Relaxed point defects in Ag2Ga2Te3Se (C2)

Each is one defect in a periodic cell, named by the atoms that it adds and removes. Nearby atoms may have rearranged, and its site needn't be the most stable one. Unless it was free, the lattice is the bulk crystal's, which may come from another functional.

Ga in place of one Se atom (Ag12Ga13Se5Te18, charge -1), relaxed in r2SCAN+rVV10:
48
Lattice="-3.7974 9.4369 -5.5122 3.7974 9.4369 5.5122 5.6026 0 -11.0584" pbc="T T T"
Te 3.15 7.685 -12.491
Ag 0.842 9.191 -12.457
Te 3.106 14.16 -12.503
Te 5.517 10.81 -10.949
Ag 3.717 6.219 -10.196
Ag 3.473 12.591 -10.23
Te 1.386 10.806 -9.897
Ga 6.168 15.582 -8.959
Ga 6.133 3.076 -8.915
Ga 6.169 9.36 -8.833
Ga 4.18 1.814 -8.32
Se 4.196 8.014 -8.317
Se 4.192 14.282 -8.316
Ga 2.215 9.353 -7.81
Ga 2.221 3.058 -7.721
Ga 2.218 15.586 -7.672
Te 0.256 13.984 -7.067
Te 0.244 7.809 -7.037
Te 7.006 10.807 -6.74
Ag 4.681 6.24 -6.415
Ag 4.916 12.591 -6.4
Ag -1.73 9.587 -6.261
Te 2.864 10.811 -5.695
Te 2.63 4.578 -5.566
Te 2.679 17.134 -5.601
Ag 0.962 12.601 -4.781
Ag 0.692 6.369 -4.674
Ag 7.583 9.178 -4.189
Te 5.251 7.704 -4.138
Te 5.276 14.158 -4.128
Te -1.145 11.026 -3.993
Ga 3.294 3.026 -3.576
Ga 3.321 9.378 -3.508
Ga 3.279 15.679 -3.501
Se 1.393 1.698 -2.791
Se 1.389 8.066 -2.799
Se 1.383 14.32 -2.803
Ga -0.542 9.372 -2.074
Ga -0.503 15.679 -2.081
Ga -0.513 3.027 -2.012
Te 3.899 11.024 -1.574
Ag 2.095 6.393 -0.908
Ag 1.797 12.625 -0.818
Te 0.161 4.579 -0.024
Te 0.129 17.123 0.017
Ag 4.533 9.578 0.683
Te 2.54 7.818 1.461
Te 2.52 13.978 1.48

Ga in place of one Se atom (Ag12Ga13Se5Te18, charge -3), relaxed in r2SCAN+rVV10:
48
Lattice="-3.7974 9.4369 -5.5122 3.7974 9.4369 5.5122 5.6026 0 -11.0584" pbc="T T T"
Te 3.04 14.072 -12.598
Te 3.132 7.718 -12.493
Ag 0.96 9.313 -11.794
Te 5.466 10.762 -11.067
Ag 3.562 12.682 -10.285
Ag 3.702 6.203 -10.235
Te 1.518 10.921 -9.64
Ga 5.893 2.793 -8.89
Ga 6.129 9.354 -8.941
Ga 6.146 15.635 -8.946
Ga 4.204 1.194 -8.298
Se 4.204 7.983 -8.297
Se 4.204 14.304 -8.295
Ga 2.514 2.792 -7.7
Ga 2.28 9.356 -7.651
Ga 2.263 15.636 -7.644
Te 0.229 7.814 -7.039
Te 6.889 10.921 -6.952
Te 0.283 14.059 -6.994
Ag 4.706 6.204 -6.36
Ag -1.769 9.561 -6.284
Ag 4.847 12.683 -6.305
Te 2.652 4.502 -5.559
Te 2.943 10.762 -5.524
Te 2.715 17.093 -5.501
Ag 7.447 9.311 -4.8
Ag 1.016 12.579 -4.778
Ag 0.766 6.371 -4.733
Te 5.275 7.716 -4.099
Te -1.142 11.024 -4.067
Te 5.368 14.073 -3.992
Ga 3.323 3.089 -3.491
Ga 3.334 15.573 -3.453
Ga 3.36 9.349 -3.339
Se 1.403 1.749 -2.767
Se 1.402 8.005 -2.767
Se 1.403 14.243 -2.767
Ga -0.555 9.35 -2.194
Ga -0.528 15.572 -2.079
Ga -0.516 3.088 -2.041
Te 3.947 11.022 -1.465
Ag 2.038 6.372 -0.8
Ag 1.79 12.579 -0.756
Te 0.155 4.502 0.026
Te 0.093 17.093 -0.032
Ag 4.576 9.558 0.751
Te 2.578 7.812 1.507
Te 2.521 14.056 1.461

Ga in place of one Se atom (Ag12Ga13Se5Te18, charge -2, atomic moments summing to 0.5 μB), relaxed in r2SCAN+rVV10:
48
Lattice="-3.7974 9.4369 -5.5122 3.7974 9.4369 5.5122 5.6026 0 -11.0584" pbc="T T T"
Te 3.047 14.093 -12.588
Te 3.144 7.715 -12.498
Ag 0.964 9.262 -11.808
Te 5.482 10.767 -11.025
Ag 3.568 12.692 -10.285
Ag 3.712 6.21 -10.241
Te 1.522 10.922 -9.654
Ga 5.947 2.832 -8.89
Ga 6.133 9.337 -8.917
Ga 6.154 15.625 -8.949
Ga 4.204 1.248 -8.297
Se 4.204 7.974 -8.296
Se 4.204 14.31 -8.295
Ga 2.46 2.832 -7.701
Ga 2.274 9.337 -7.676
Ga 2.254 15.626 -7.642
Te 0.24 7.818 -7.022
Te 0.272 14.053 -6.994
Te 6.887 10.919 -6.938
Ag 4.696 6.21 -6.353
Ag -1.76 9.571 -6.262
Ag 4.843 12.691 -6.305
Te 2.67 4.492 -5.555
Te 2.928 10.766 -5.568
Te 2.69 17.083 -5.497
Ag 7.443 9.259 -4.784
Ag 1.009 12.584 -4.783
Ag 0.784 6.358 -4.726
Te 5.262 7.714 -4.094
Te -1.127 11.024 -4.035
Te 5.363 14.094 -4.003
Ga 3.318 3.073 -3.479
Ga 3.339 9.349 -3.374
Ga 3.333 15.588 -3.437
Se 1.403 1.727 -2.766
Se 1.402 8.004 -2.766
Se 1.403 14.253 -2.767
Ga -0.536 9.35 -2.16
Ga -0.513 3.073 -2.053
Ga -0.527 15.587 -2.095
Te 3.932 11.023 -1.5
Ag 2.023 6.359 -0.807
Ag 1.798 12.585 -0.751
Te 0.137 4.492 0.022
Te 0.114 17.081 -0.035
Ag 4.563 9.572 0.729
Te 2.566 7.817 1.49
Te 2.535 14.053 1.461

Ga in place of one Te atom (Ag12Ga13Se6Te17, charge +1), relaxed in r2SCAN+rVV10:
48
Lattice="-3.7974 9.4369 -5.5122 3.7974 9.4369 5.5122 5.6026 0 -11.0584" pbc="T T T"
Te 3.156 7.62 -12.501
Te 3.138 14.032 -12.347
Ag 1.073 9.35 -11.867
Ga 5.573 4.455 -11.054
Te 5.592 10.778 -11.055
Te 5.587 17.123 -11.052
Ag 3.78 6.276 -10.184
Ag 3.658 12.524 -10.091
Te 1.684 4.583 -9.59
Te 1.532 10.874 -9.584
Ga 6.072 15.558 -8.997
Ga 6.076 3.25 -8.892
Ga 6.159 9.345 -8.929
Se 4.263 1.691 -8.251
Se 4.238 7.991 -8.231
Se 4.126 14.292 -8.207
Ga 2.293 2.949 -7.597
Ga 2.247 9.297 -7.615
Ga 2.159 15.62 -7.598
Te 0.234 7.764 -6.972
Te 6.945 10.969 -6.999
Ag 4.802 6.237 -6.322
Ag -1.829 9.487 -6.339
Ag 4.786 12.539 -6.331
Te 2.792 4.483 -5.528
Te 2.791 10.795 -5.525
Te 2.786 17.121 -5.526
Ag 0.779 6.233 -4.735
Ag 7.403 9.49 -4.705
Ag 0.796 12.54 -4.721
Te 5.345 7.763 -4.082
Te -1.371 10.978 -4.054
Ga 3.28 2.955 -3.454
Ga 3.411 15.621 -3.455
Ga 3.331 9.29 -3.437
Se 1.314 1.694 -2.792
Se 1.337 7.99 -2.821
Se 1.449 14.291 -2.84
Ga -0.506 3.246 -2.158
Ga -0.579 9.352 -2.127
Ga -0.497 15.558 -2.05
Te 3.89 4.584 -1.457
Te 4.048 10.864 -1.464
Ag 1.927 12.521 -0.959
Ag 1.8 6.282 -0.865
Ag 4.506 9.352 0.829
Te 2.439 14.033 1.295
Te 2.426 7.616 1.451

Ga in place of one Te atom (Ag12Ga13Se6Te17, charge +3), relaxed in r2SCAN+rVV10:
48
Lattice="-3.7974 9.4369 -5.5122 3.7974 9.4369 5.5122 5.6026 0 -11.0584" pbc="T T T"
Te 3.022 7.767 -12.481
Ga 3.002 13.973 -12.401
Ag 0.886 9.411 -11.865
Ag 3.661 6.245 -10.289
Ag 3.654 12.583 -10.197
Te 1.58 10.863 -9.631
Ga 6.162 9.344 -8.967
Ga 6.25 15.631 -8.975
Ga 6.03 2.963 -8.886
Se 4.23 14.318 -8.396
Se 4.115 1.592 -8.312
Se 4.287 7.902 -8.307
Ga 2.215 2.987 -7.686
Ga 2.334 9.256 -7.636
Ga 2.28 15.597 -7.634
Te 0.262 7.771 -6.957
Te 6.854 10.928 -6.994
Te 0.253 14.064 -6.969
Ag -1.768 9.561 -6.368
Ag 4.767 12.639 -6.427
Ag 4.816 6.237 -6.332
Te 2.918 4.457 -5.595
Te 2.847 10.797 -5.564
Te 2.797 17.043 -5.497
Ag 7.463 9.371 -4.789
Ag 0.961 6.263 -4.75
Ag 0.868 12.542 -4.741
Te -1.154 4.624 -4.065
Te 5.379 7.749 -4.092
Te 5.337 14.05 -4.112
Te -1.276 10.957 -4.023
Ga 3.402 3.018 -3.414
Ga 3.319 9.322 -3.438
Ga 3.334 15.574 -3.373
Se 1.416 1.697 -2.831
Se 1.385 7.986 -2.777
Se 1.331 14.257 -2.777
Ga -0.519 3.011 -2.093
Ga -0.562 9.309 -2.103
Ga -0.571 15.592 -1.973
Te 4.028 10.883 -1.447
Ag 1.949 6.315 -0.826
Ag 2.022 12.654 -0.847
Te 0.038 4.485 0.048
Te 0.014 10.859 -0.049
Te 0.118 17.162 0.016
Ag 4.616 9.37 0.794
Te 2.534 7.703 1.496

Ga in place of one Te atom (Ag12Ga13Se6Te17, charge -1), loosely relaxed in r2SCAN+rVV10:
48
Lattice="-3.7974 9.4369 -5.5122 3.7974 9.4369 5.5122 5.6026 0 -11.0584" pbc="T T T"
Te 2.994 7.81 -12.556
Te 3.118 13.995 -12.544
Ag 0.943 9.47 -11.707
Te 5.6 10.717 -11.06
Ag 4.238 6.418 -10.493
Ag 3.714 12.598 -10.252
Te 1.91 4.757 -9.619
Te 1.576 10.99 -9.506
Ga 6.059 3.043 -9.093
Ga 6.139 9.293 -8.899
Ga 6.088 15.56 -8.942
Se 4.201 7.943 -8.282
Se 4.227 1.598 -8.246
Se 4.102 14.264 -8.233
Ga 2.336 2.993 -7.694
Ga 2.296 9.315 -7.617
Ga 2.111 15.57 -7.597
Te 0.281 7.75 -6.988
Te 6.832 10.922 -7.002
Ag 4.817 6.207 -6.334
Ag -1.82 9.429 -6.306
Ag 4.809 12.662 -6.223
Te 2.799 4.441 -5.531
Te 2.8 10.834 -5.532
Te 2.799 17.042 -5.532
Ag 7.418 9.429 -4.757
Ag 0.791 12.659 -4.835
Ag 0.781 6.207 -4.729
Te 5.318 7.751 -4.073
Te -1.236 10.921 -4.058
Ga 3.489 15.572 -3.467
Ga 3.262 2.995 -3.368
Ga 3.303 9.316 -3.445
Se 1.371 1.598 -2.818
Se 1.398 7.942 -2.781
Se 1.499 14.265 -2.83
Ga -0.54 9.292 -2.162
Ga -0.491 15.557 -2.123
Ga -0.463 3.041 -1.974
Te 4.02 10.991 -1.556
Te 3.691 4.756 -1.441
Ag 1.882 12.598 -0.81
Ag 1.365 6.414 -0.571
Ga -0.003 4.376 -0.005
Te -0.003 17.045 -0.004
Ag 4.655 9.47 0.644
Te 2.604 7.81 1.493
Te 2.48 13.997 1.479

Ga in place of one Te atom (Ag12Ga13Se6Te17, charge -3), loosely relaxed in r2SCAN+rVV10:
48
Lattice="-3.7974 9.4369 -5.5122 3.7974 9.4369 5.5122 5.6026 0 -11.0584" pbc="T T T"
Te 2.986 7.823 -12.528
Te 3.072 14.041 -12.538
Ag 0.849 9.476 -11.639
Ag 4.078 6.209 -10.505
Ag 3.71 12.625 -10.233
Te 1.811 4.732 -9.548
Te 1.484 11.08 -9.455
Ga 6.075 3.087 -9.136
Ga 6.319 15.523 -8.981
Ga 6.137 9.324 -8.884
Se 4.156 7.99 -8.371
Se 4.409 14.277 -8.34
Se 4.242 1.63 -8.248
Ga 2.367 3.024 -7.616
Ga 2.288 9.386 -7.63
Ga 1.909 14.815 -7.627
Te 0.3 7.796 -6.974
Te 6.858 10.901 -6.962
Ag 4.888 6.449 -6.331
Ag -1.836 9.464 -6.317
Ag 4.859 12.706 -6.286
Te 2.856 16.808 -5.715
Te 2.773 10.948 -5.556
Te 2.976 4.429 -5.469
Ag 1.031 6.285 -4.764
Ag 0.69 12.691 -4.808
Ag 7.335 9.353 -4.683
Te -1.04 4.59 -4.073
Te -1.266 10.872 -3.991
Te 5.264 7.694 -3.905
Ga 3.369 9.388 -3.496
Ga 3.445 15.663 -3.486
Ga 3.055 2.964 -3.209
Se 1.246 1.398 -2.951
Se 1.431 8.038 -2.784
Se 1.477 14.297 -2.813
Ga -0.544 9.283 -2.102
Ga -0.506 15.574 -2.09
Ga -0.423 2.967 -2.001
Te 4.042 11.007 -1.527
Te 2.91 4.605 -1.158
Ag 1.925 12.649 -0.785
Ag 1.037 6.708 -0.475
Ga 0.134 4.356 -0.117
Te 0.016 10.77 0.015
Te 0.031 17.058 0.018
Ag 4.81 9.233 0.445
Te 2.602 7.836 1.513

Ga in place of one Ag atom (Ag11Ga13Se6Te18, charge +2), loosely relaxed in r2SCAN+rVV10:
48
Lattice="-3.7974 9.4369 -5.5122 3.7974 9.4369 5.5122 5.6026 0 -11.0584" pbc="T T T"
Te 2.991 7.828 -12.518
Te 3.058 14.083 -12.505
Ga 0.986 9.401 -11.789
Te 5.588 17.078 -11.073
Te 5.572 4.446 -11.008
Ag 3.63 6.3 -10.285
Ag 3.643 12.573 -10.293
Te 1.547 10.872 -9.639
Ga 6.054 15.564 -9.005
Ga 6.199 2.996 -8.897
Ga 6.188 9.305 -8.938
Se 4.242 7.955 -8.339
Se 4.165 14.23 -8.291
Se 4.229 1.56 -8.145
Ga 2.238 15.6 -7.753
Ga 2.193 2.966 -7.575
Ga 2.309 9.22 -7.64
Te 0.237 7.792 -6.983
Te 6.845 10.91 -6.975
Te 0.264 14.049 -7.018
Ag 4.756 6.306 -6.353
Ag -1.863 9.453 -6.308
Ag 4.738 12.56 -6.325
Te 2.787 4.514 -5.555
Te 2.768 10.765 -5.569
Te 2.846 17.122 -5.588
Ag 0.84 6.322 -4.734
Ag 7.458 9.446 -4.721
Ag 0.861 12.61 -4.744
Te 5.321 7.81 -4.117
Te -1.215 10.923 -4.07
Te 5.399 14.007 -4.075
Ga 3.275 3.041 -3.467
Ga 3.275 9.299 -3.434
Ga 3.428 15.58 -3.384
Se 1.392 1.693 -2.761
Se 1.433 14.307 -2.817
Se 1.355 7.96 -2.73
Ga -0.555 3.009 -2.089
Ga -0.491 9.403 -2.082
Ga -0.522 15.604 -2.135
Te 3.962 10.908 -1.466
Ag 1.943 6.249 -0.782
Ag 1.96 12.697 -0.787
Te 0.047 10.824 0.037
Ag 4.654 9.471 0.784
Te 2.589 7.768 1.433
Te 2.549 14.113 1.514
